Relaxed structures from a DFT study of interstitial H near the interface of amorphous Al2O3 on amorphous InGaZn4O7

They can include metastable forms and reference structures, such as a clean host or a free molecule. Learned potentials proposed many of the starting structures, and made any amorphous part.

A periodic cell (Al52Ga11HIn11O155Zn44, charge -1), relaxed in HSE06:
274
Lattice="11 0 0 0 11 0 0 0 25.5228" pbc="T T T"
O 8.579 7.728 0.149
O 5.857 4.095 0.169
Al 10.691 4.581 0.332
Zn 5.03 8.731 0.319
Zn 0.879 1.442 0.407
Ga 6.625 0.487 0.475
Zn 10.575 7.826 0.471
O 7.055 9.739 0.545
Zn 3.858 3.979 0.568
In 7.476 5.803 0.564
O 3.176 9.031 0.719
O 2.712 1.272 1.293
O 5.928 7.279 1.294
Zn 8.708 2.154 1.401
O 3.08 5.567 1.424
O 10.517 1.513 1.881
H 4.241 2.944 1.946
O 6.818 1.312 2.091
O 10.902 4.503 2.119
In 7.71 8.405 2.077
O 7.989 3.76 2.201
O 0.781 7.585 2.174
In 5.982 3.306 2.409
Zn 4.498 6.59 2.372
Zn 1.399 5.752 2.502
O 8.315 6.436 2.487
Zn 2.328 8.842 2.472
Zn 10.657 10.848 2.835
Ga 2.852 0.872 3.032
O 9.486 9.295 3.001
Zn 0.359 2.837 3.181
O 1.568 10.516 3.221
O 5.022 5.03 3.383
O 3.771 7.958 3.604
O 6.918 9.549 3.626
In 8.974 4.847 3.668
Zn 10.585 7.78 3.686
O 4.354 0.16 3.767
Zn 6.291 0.633 3.837
O 2.207 2.451 3.844
O 5.614 2.592 4.421
O 2.022 5.467 4.407
Zn 5.252 8.958 4.441
In 3.556 3.884 4.519
Ga 8.586 9.974 4.617
O 10.259 3.425 4.732
O 10.221 0.126 4.834
Zn 5.786 5.81 4.949
O 9.963 6.326 4.979
O 0.938 8.348 5.036
Zn 2.641 7.318 5.085
Zn 1.01 10.312 5.207
O 7.617 0.399 5.357
O 7.615 5.058 5.369
Zn 4.218 0.558 5.669
In 0.451 4.878 5.713
O 6.388 7.446 5.66
O 8.944 8.636 5.831
Ga 8.16 6.874 5.949
Zn 9.398 1.517 5.96
O 4.632 4.653 6.102
O 2.387 0.247 6.228
In 6.457 3.266 6.228
O 4.985 9.789 6.171
O 1.781 3.613 6.729
In 10.738 7.977 6.733
O 3.288 7.717 6.871
Zn 6.551 10.83 6.9
O 5.333 1.482 7.027
Zn 1.488 1.708 6.987
O 8.176 2.438 7.171
Zn 5.346 8.184 7.268
O 0.572 6.165 7.441
Zn 2.818 9.605 7.417
O 10.695 1.48 7.622
O 0.797 9.454 7.625
O 8.79 6.944 7.775
Zn 4.666 5.135 7.978
O 6.239 4.051 8.235
Zn 2.335 6.81 8.255
O 6.704 9.627 8.417
Zn 4.207 1.206 8.578
Zn 9.699 2.876 8.556
Ga 1.953 3.847 8.562
O 5.605 6.76 8.564
Zn 0.066 10.867 8.681
Zn 6.986 2.369 8.82
O 2.548 2.14 8.948
Zn 7.291 5.638 8.879
O 3.84 10.317 8.942
Zn 10.251 5.731 8.974
O 3.112 5.126 9.15
In 8.289 8.549 9.152
O 8.78 4.485 9.358
O 0.382 4.024 9.462
O 9.497 10.142 9.693
O 5.674 1.416 9.942
O 2.401 7.718 9.902
O 8.557 2.057 10.093
Zn 5.67 10.262 10.091
O 10.479 7.118 10.303
O 1.162 10.983 10.31
O 7.536 7.117 10.435
Zn 5.514 7.294 10.414
In 2.835 9.624 10.692
Ga 8.566 0.383 10.822
In 2.149 1.706 11.01
Ga 8.424 3.692 11.121
Ga 1.113 7.262 11.093
Zn 3.475 5.12 11.231
O 4.754 8.861 11.256
O 7.184 10.366 11.332
Ga 5.407 2.483 11.402
O 6.607 3.905 11.367
Zn 0.402 4.417 11.415
Zn 10.771 9.967 11.417
O 3.715 3.2 11.556
Zn 8.996 6.966 11.732
O 3.493 0.324 11.818
O 9.592 4.944 11.867
O 4.945 6.156 11.961
O 1.716 5.771 12.084
O 1.201 8.819 12.057
O 9.773 0.429 12.186
O 0.721 2.666 12.171
O 9.413 8.665 12.655
Zn 6.473 5.315 12.786
O 8.459 2.649 12.899
Zn 4.725 7.868 12.986
Zn 7.745 9.595 13.014
O 5.635 1.63 13.133
Ga 10.182 1.982 13.127
Al 4.117 0.546 13.418
O 7.999 6.257 13.62
Zn 0.026 8.585 13.705
Zn 9.664 5.306 13.82
O 3.012 7.549 13.902
Al 2.018 6.081 14.048
Ga 7.109 2.426 14.118
Zn 4.297 3.268 14.052
O 6.345 8.353 14.087
Zn 1.558 2.705 14.159
O 2.721 4.437 14.246
O 3.178 1.673 14.274
O 6.175 4.071 14.33
O 0.237 6.685 14.257
O 4.226 10.003 14.339
O 0.184 1.266 14.43
O 10.547 3.757 14.399
O 7.217 10.662 14.594
O 1.242 9.652 14.831
Al 7.557 7.341 14.971
Al 2.855 8.943 14.957
Al 5.794 9.789 15.239
Al 0.366 0.013 15.556
O 7.796 1.899 15.765
O 9.02 7.848 15.849
O 9.713 10.434 15.943
Al 8.127 0.194 15.976
Al 5.888 4.781 16.045
O 4.341 5.689 15.998
O 1.843 6.018 16.008
Al 10.77 3.79 16.114
Al 0.216 6.721 16.079
O 4.586 3.24 16.152
Al 2.976 4.421 16.152
O 6.795 6.386 16.209
O 1.497 3.257 16.267
O 5.338 0.184 16.541
O 10.11 5.439 16.582
O 3.17 8.447 16.601
O 6.362 8.915 16.669
O 7.393 4.167 16.948
Al 9.728 8.982 16.959
O 0.912 0.536 17.057
Al 4.836 1.79 17.124
O 0.331 8.217 17.06
O 9.846 2.888 17.231
Al 3.482 6.497 17.379
Al 1.621 1.992 17.539
Al 7.955 2.552 17.52
Al 8.538 5.382 17.516
O 7.739 0.021 17.714
Al 6.406 7.471 17.765
O 3.081 4.72 17.928
Al 1.916 8.689 17.858
O 3.286 1.531 17.953
Al 6.085 10.263 17.958
O 6.166 2.355 18.209
O 5 6.588 18.407
O 7.756 6.6 18.539
O 2.377 7.185 18.585
O 9.495 9.46 18.65
O 1.089 2.935 18.922
O 2.23 10.071 18.866
O 6.003 8.832 19.035
O 8.786 1.911 19.069
Al 10.191 3.094 19.081
O 9.156 4.591 19.057
Al 8.954 0.155 19.234
O 5.099 0.142 19.31
Al 3.335 0.372 19.309
Al 2.53 4.178 19.486
Al 5.726 3.088 19.739
O 6.446 4.686 20.029
Al 5.198 5.935 20.036
Al 10.027 8.539 20.042
O 3.93 3.064 20.098
O 1.145 5.271 20.054
Al 8.187 5.644 20.121
O 0.751 8.439 20.122
O 10.688 0.274 20.253
Al 2.027 6.948 20.293
O 9.332 7.032 20.401
Al 5.059 8.639 20.511
Al 1.2 10.17 20.469
O 7.771 10.812 20.54
O 3.588 5.552 20.59
Al 6.124 0.339 20.848
O 2.481 0.406 20.87
O 10.486 3.064 20.898
O 3.349 8.284 20.889
O 5.883 7.16 21.129
O 5.872 2.046 21.158
Al 0.598 4.319 21.406
Al 10.715 1.473 21.638
O 9.54 9.202 21.617
O 5.331 9.966 21.61
Al 4.21 2.606 21.866
O 2.252 3.768 22.013
O 8.414 5.568 21.97
O 1.842 6.648 22.072
Al 9.034 7.322 22.129
Al 8.41 10.47 22.219
O 0.93 10.068 22.386
O 9.218 1.125 22.491
Al 3.319 5.313 22.465
Al 2.251 0.344 22.732
Al 3.02 8.027 22.662
O 1.03 1.762 22.813
O 4.746 4.069 22.781
O 3.935 1.141 22.868
O 10.799 4.799 22.927
O 7.652 8.01 22.924
O 6.833 0.311 22.977
Al 6.008 7.253 23.01
O 4.25 6.795 23.103
O 10.43 7.483 23.219
O 7.589 3.384 23.329
Al 8.966 4.604 23.31
Al 5.076 10.488 23.339
Al 10.608 9.296 23.395
O 3.362 9.687 23.37
Al 7.898 1.66 23.522
Al 0.784 6.345 23.57
Al 1.693 3.326 23.787
Al 6.096 4.268 23.916
O 8.982 9.954 23.886
O 2.257 5.122 23.998
O 6.628 5.919 24.044
O 5.8 8.854 24.065
O 1.99 7.787 24.163
Al 7.727 8.877 24.542
O 2.042 0.28 24.644
O 3.148 2.824 24.743
Al 2.107 9.461 24.861
O 5.011 0.347 25.098
O 0.492 3.187 25.144
O 9.083 4.733 25.099
O 0.311 9.404 25.091
Al 3.463 1.183 25.213
O 7.98 1.483 25.249
O 0.384 6.121 25.38
Zn 2.51 6.492 25.445

A periodic cell (Al52Ga11In11O155Zn44), relaxed in r2SCAN:
273
Lattice="11 0 0 0 11 0 0 0 25.5228" pbc="T T T"
Al 3.628 1.397 0.069
Zn 0.544 1.383 0.227
O 8.48 7.637 0.166
Al 10.638 4.599 0.366
In 7.186 5.551 0.368
Zn 2.201 7.024 0.415
Zn 5.076 8.69 0.441
Ga 6.651 0.525 0.52
Zn 10.45 7.87 0.464
O 5.544 4.245 0.586
O 7.02 9.746 0.601
O 3.195 8.907 0.791
Zn 8.603 2.338 1.446
O 2.963 5.633 1.423
O 5.992 7.17 1.372
O 3.959 1.869 1.727
O 10.422 1.603 1.826
O 0.886 7.627 2.05
O 6.882 1.389 2.126
O 7.828 4.019 2.111
O 10.852 4.499 2.144
In 7.737 8.344 2.115
In 5.711 3.248 2.411
Zn 4.463 6.474 2.373
Zn 1.361 5.714 2.598
Zn 2.364 8.916 2.651
Zn 10.731 10.942 2.808
O 8.892 6.777 2.865
O 9.512 9.46 2.892
O 1.677 10.702 3.03
Ga 3.055 0.967 3.073
Zn 0.343 2.808 3.18
O 4.813 4.925 3.466
Zn 10.488 7.768 3.516
O 3.796 7.904 3.614
O 6.932 9.524 3.633
In 8.974 4.865 3.666
Zn 6.328 0.572 3.814
O 2.164 2.445 3.834
O 4.412 10.976 3.822
O 5.484 2.486 4.434
O 1.911 5.466 4.481
Zn 5.246 8.958 4.456
Ga 8.649 9.993 4.564
O 10.211 3.361 4.719
In 3.391 3.867 4.743
O 10.3 0.167 4.803
O 0.921 8.372 4.811
Zn 5.703 5.793 4.937
Zn 2.608 7.29 5.069
O 7.669 0.411 5.325
O 7.543 5.018 5.28
O 9.963 6.246 5.256
Zn 1.018 10.322 5.261
O 6.379 7.405 5.639
Zn 4.352 0.591 5.681
In 0.374 4.794 5.821
O 8.955 8.641 5.786
Zn 9.454 1.573 5.893
Ga 8.162 6.86 5.932
O 2.492 0.271 6.164
In 6.482 3.261 6.189
O 4.647 4.632 6.179
O 5.034 9.772 6.225
In 10.784 7.914 6.595
O 1.871 3.577 6.685
O 3.29 7.712 6.821
Zn 6.666 10.784 6.888
Zn 1.558 1.647 7.03
O 5.455 1.463 7.07
O 8.235 2.456 7.131
Zn 5.397 8.161 7.271
Zn 2.927 9.615 7.341
O 0.823 9.51 7.393
O 0.643 6.164 7.502
O 10.747 1.487 7.596
O 8.748 6.909 7.777
Zn 4.723 5.097 8.048
O 6.306 4.037 8.241
Zn 2.408 6.806 8.243
O 6.776 9.615 8.423
Zn 9.73 2.867 8.529
Ga 2.012 3.842 8.544
Zn 4.266 1.175 8.571
O 5.61 6.761 8.57
Zn 0.093 10.822 8.603
Zn 7.012 2.31 8.761
O 2.615 2.13 8.917
Zn 7.342 5.639 8.853
O 3.885 10.294 8.924
Zn 10.281 5.735 8.954
O 3.148 5.12 9.179
In 8.364 8.514 9.169
O 8.838 4.475 9.338
O 0.431 3.987 9.434
O 9.559 10.14 9.68
O 5.712 1.385 9.943
O 2.404 7.725 9.881
O 8.581 2.039 10.058
Zn 5.721 10.228 10.067
O 1.197 10.97 10.235
O 10.456 7.149 10.275
O 7.547 7.08 10.449
Zn 5.544 7.287 10.418
In 2.874 9.615 10.681
Ga 8.594 0.371 10.805
In 2.16 1.702 10.98
Ga 8.444 3.679 11.081
Ga 1.102 7.268 11.06
Zn 3.485 5.115 11.229
O 6.626 3.908 11.345
O 4.792 8.855 11.268
O 7.219 10.338 11.326
Ga 5.442 2.474 11.381
Zn 0.425 4.401 11.375
Zn 10.824 9.998 11.386
O 3.745 3.194 11.592
Zn 9.004 6.949 11.74
O 3.482 0.317 11.829
O 9.619 4.931 11.84
O 4.953 6.141 11.962
O 1.206 8.821 12.046
O 1.713 5.773 12.055
O 9.804 0.422 12.177
O 0.748 2.666 12.175
O 9.398 8.64 12.673
Zn 6.495 5.308 12.758
O 8.459 2.628 12.869
Zn 4.744 7.842 12.986
Zn 7.75 9.585 13.015
O 5.653 1.613 13.122
Ga 10.19 1.985 13.125
Al 4.134 0.535 13.422
O 8.013 6.223 13.62
Zn 0.024 8.586 13.677
Zn 9.676 5.271 13.782
O 3.01 7.535 13.866
Zn 4.299 3.283 13.961
Al 1.998 6.078 13.999
Ga 7.116 2.421 14.098
Zn 1.582 2.669 14.142
O 6.342 8.301 14.131
O 2.716 4.434 14.216
O 0.215 6.665 14.218
O 3.217 1.666 14.313
O 6.187 4.07 14.318
O 4.237 9.983 14.337
O 0.204 1.237 14.416
O 10.51 3.711 14.391
O 7.21 10.625 14.605
O 1.24 9.614 14.841
Al 2.864 8.919 14.928
Al 7.597 7.307 14.97
Al 5.794 9.744 15.255
Al 0.362 10.986 15.549
O 7.781 1.886 15.761
O 9.071 7.803 15.857
Al 8.123 0.18 15.974
Al 5.886 4.756 16.035
O 4.367 5.715 15.967
O 1.827 6.029 15.976
Al 0.172 6.711 16.043
O 9.706 10.414 15.963
O 4.582 3.259 16.131
Al 10.738 3.756 16.107
Al 2.968 4.436 16.097
O 1.482 3.253 16.241
O 6.902 6.343 16.268
O 5.32 0.154 16.562
O 10.087 5.407 16.582
O 3.201 8.415 16.579
O 6.392 8.9 16.71
O 7.359 4.128 16.999
Al 9.738 8.962 16.975
O 0.896 0.513 17.061
Al 4.815 1.789 17.069
O 0.337 8.19 17.074
O 9.836 2.833 17.241
Al 3.494 6.504 17.352
Al 1.604 1.985 17.501
Al 7.944 2.508 17.53
Al 8.479 5.402 17.472
O 7.726 0.04 17.731
Al 6.411 7.466 17.803
Al 1.932 8.663 17.817
O 3.273 1.529 17.918
O 3.058 4.743 17.875
Al 6.068 10.26 17.99
O 6.128 2.341 18.206
O 5.041 6.494 18.396
O 7.756 6.596 18.616
O 2.436 7.206 18.611
O 9.432 9.398 18.675
O 2.219 10.041 18.836
O 1.076 2.939 18.894
O 8.759 1.906 19.119
Al 10.178 3.064 19.092
O 9.145 4.57 19.06
O 5.921 8.811 19.064
Al 8.919 0.136 19.256
Al 3.315 0.358 19.253
O 5.073 0.13 19.361
Al 2.47 4.187 19.395
Al 5.667 3.08 19.71
O 3.881 3.125 20.03
O 1.134 5.273 20.053
Al 8.24 5.646 20.116
Al 5.15 5.973 20.065
O 0.715 8.408 20.126
Al 9.993 8.483 20.064
O 10.658 0.237 20.247
O 6.41 4.678 20.309
Al 2.022 6.965 20.318
Al 1.175 10.138 20.414
O 9.384 6.946 20.536
O 3.529 5.649 20.6
Al 4.982 8.694 20.563
O 7.723 10.799 20.563
O 2.414 0.441 20.79
Al 6.086 0.367 20.922
O 10.54 3.014 20.942
O 3.255 8.399 20.964
O 5.837 2.095 21.146
O 5.811 7.194 21.174
Al 0.633 4.311 21.405
O 9.48 9.165 21.631
Al 10.745 1.402 21.676
O 5.273 9.986 21.696
Al 4.11 2.687 21.815
O 2.26 3.722 22.048
O 8.239 5.503 22.029
O 1.803 6.677 22.123
Al 8.999 7.367 22.22
Al 8.376 10.454 22.239
O 0.917 10.077 22.366
O 9.254 1.059 22.533
O 4.782 4.192 22.539
Al 3.308 5.405 22.484
Al 2.328 0.341 22.597
Al 6.528 4.586 22.573
Al 2.9 8.138 22.742
O 3.929 1.183 22.754
O 1.064 1.644 22.944
O 10.827 4.854 22.892
O 6.818 0.348 22.962
O 7.58 7.991 22.992
O 7.742 3.349 23.07
O 4.153 6.929 23.135
Al 5.889 7.347 23.074
Al 9.108 4.532 23.298
O 10.404 7.504 23.298
Al 10.61 9.325 23.434
Al 5.036 10.602 23.414
Al 7.906 1.664 23.519
O 3.223 9.883 23.496
Al 0.83 6.388 23.662
Al 1.716 3.296 23.824
O 6.445 5.81 23.864
O 8.939 9.925 23.916
O 2.314 5.121 24.052
O 5.727 8.904 24.134
O 1.9 7.899 24.237
Al 7.681 8.872 24.605
O 3.14 2.817 24.753
Al 2.097 9.614 25.044
O 5.044 0.439 25.093
O 0.419 3.214 25.097
O 9.037 4.693 25.064
O 0.272 9.554 25.13
O 7.962 1.571 25.249
O 0.31 6.142 25.401
O 2.161 0.391 25.463
Zn 3.74 4.509 25.503
